Relaxed crystal structures

Mg3ZnO4 (I4/mmm), relaxed in r2SCAN+rVV10:
{"group": "I4/mmm", "cell": {"a": 4.209, "c": 8.435}, "sites": [["Zn", "2a", 0, 0, 0], ["Mg", "2b", 0, 0, 0.5], ["Mg", "4d", 0, 0.5, 0.25], ["O", "4c", 0, 0.5, 0], ["O", "4e", 0, 0, 0.2542]]}

Mg2ZnWN4 (Pmn21), relaxed in r2SCAN+rVV10:
{"group": "Pmn2_1", "cell": {"a": 6.613, "b": 5.766, "c": 5.262}, "sites": [["Mg", "4b", 0.2485, 0.3309, 0.99], ["Zn", "2a", 0.5, 0.8353, 0.9936], ["W", "2a", 0, 0.8336, -0.0038], ["N", "4b", 0.2344, 0.6783, 0.8881], ["N", "2a", 0, 0.1393, 0.8814], ["N", "2a", 0.5, 0.1654, 0.8482]]}

Mg4ZnS5 (I4/m), relaxed in r2SCAN+rVV10:
{"group": "I4/m", "cell": {"a": 8.16, "c": 5.166}, "sites": [["Zn", "2a", 0, 0, 0], ["Mg", "8h", 0.201, 0.3999, 0], ["S", "2b", 0, 0, 0.5], ["S", "8h", 0.2963, 0.0975, 0]]}

Mg4ZnS5 (P2/m), relaxed in r2SCAN+rVV10:
{"group": "P2/m", "cell": {"a": 6.396, "b": 3.693, "c": 15.148, "beta": 91.55}, "sites": [["Zn", "2m", 0.787, 0, 0.0372], ["Mg", "2m", 0.4751, 0, 0.2062], ["Mg", "2n", 0.9824, 0.5, 0.2017], ["Mg", "2m", 0.1592, 0, 0.4017], ["Mg", "2n", 0.6612, 0.5, 0.401], ["S", "2m", 0.1403, 0, 0.1085], ["S", "2n", 0.6445, 0.5, 0.1061], ["S", "2m", 0.8204, 0, 0.3021], ["S", "2n", 0.3202, 0.5, 0.3034], ["S", "1g", 0.5, 0, 0.5], ["S", "1f", 0, 0.5, 0.5]]}

Mg3ZnN2F2 (Imm2), relaxed in r2SCAN+rVV10:
{"group": "Imm2", "cell": {"a": 4.378, "b": 3.98, "c": 9.876}, "sites": [["Zn", "2a", 0, 0, 0.205], ["Mg", "2a", 0, 0, 0.7782], ["Mg", "2b", 0, 0.5, 0.4646], ["Mg", "2b", 0, 0.5, 0.0357], ["N", "2a", 0, 0, -0.0086], ["N", "2b", 0, 0.5, 0.2522], ["F", "2a", 0, 0, 0.5283], ["F", "2b", 0, 0.5, 0.734]]}

Mg3ZnO4 (R-3m), relaxed in r2SCAN+rVV10:
{"group": "R-3m", "cell": {"a": 2.98, "c": 29.139}, "sites": [["Zn", "3a", 0, 0, 0], ["Mg", "3b", 0, 0, 0.5], ["Mg", "6c", 0, 0, 0.2497], ["O", "6c", 0, 0, 0.3763], ["O", "6c", 0, 0, 0.1252]]}

Mg3ZnO4 (P63/mmc), relaxed in r2SCAN+rVV10:
{"group": "P6_3/mmc", "cell": {"a": 6.941, "c": 4.218}, "sites": [["Zn", "2c", "1/3", "2/3", 0.25], ["Mg", "6h", 0.8322, 0.6644, 0.25], ["O", "2d", "1/3", "2/3", 0.75], ["O", "6h", 0.1655, 0.331, 0.25]]}

LiMg4Zn2AlO8 (I4/mmm), relaxed in r2SCAN+rVV10:
{"group": "I4/mmm", "cell": {"a": 5.911, "c": 8.333}, "sites": [["Al", "2a", 0, 0, 0], ["Li", "2b", 0, 0, 0.5], ["Zn", "4c", 0, 0.5, 0], ["Mg", "8f", 0.25, 0.25, 0.25], ["O", "8h", 0.2327, 0.2327, 0], ["O", "4e", 0, 0, 0.2355], ["O", "4d", 0, 0.5, 0.25]]}

Mg4ZnO5 (C2/m), relaxed in r2SCAN+rVV10:
{"group": "C2/m", "cell": {"a": 5.154, "b": 14.881, "c": 5.153, "beta": 109.51}, "sites": [["Zn", "4g", 0, 0.1001, 0], ["Mg", "4g", 0, 0.2998, 0], ["Mg", "2b", 0, 0.5, 0], ["Mg", "2c", 0, 0, 0.5], ["Mg", "4h", 0, 0.199, 0.5], ["Mg", "4h", 0, 0.3991, 0.5], ["O", "4i", 0.2545, 0, 0.2546], ["O", "8j", 0.2529, 0.2014, 0.2522], ["O", "8j", 0.247, 0.4001, 0.2531]]}

Mg4ZnO5 (C2/c), relaxed in r2SCAN+rVV10:
{"group": "C2/c", "cell": {"a": 5.156, "b": 14.872, "c": 5.948, "beta": 125.22}, "sites": [["Zn", "4e", 0, 0.8988, 0.25], ["Mg", "4e", 0, 0.0997, 0.25], ["Mg", "4e", 0, 0.3009, 0.25], ["Mg", "4e", 0, 0.5001, 0.25], ["Mg", "4e", 0, 0.7, 0.25], ["O", "4a", 0, 0, 0], ["O", "8f", 0.0007, 0.2014, 0.0028], ["O", "8f", 0.9924, 0.4002, 0.9963]]}
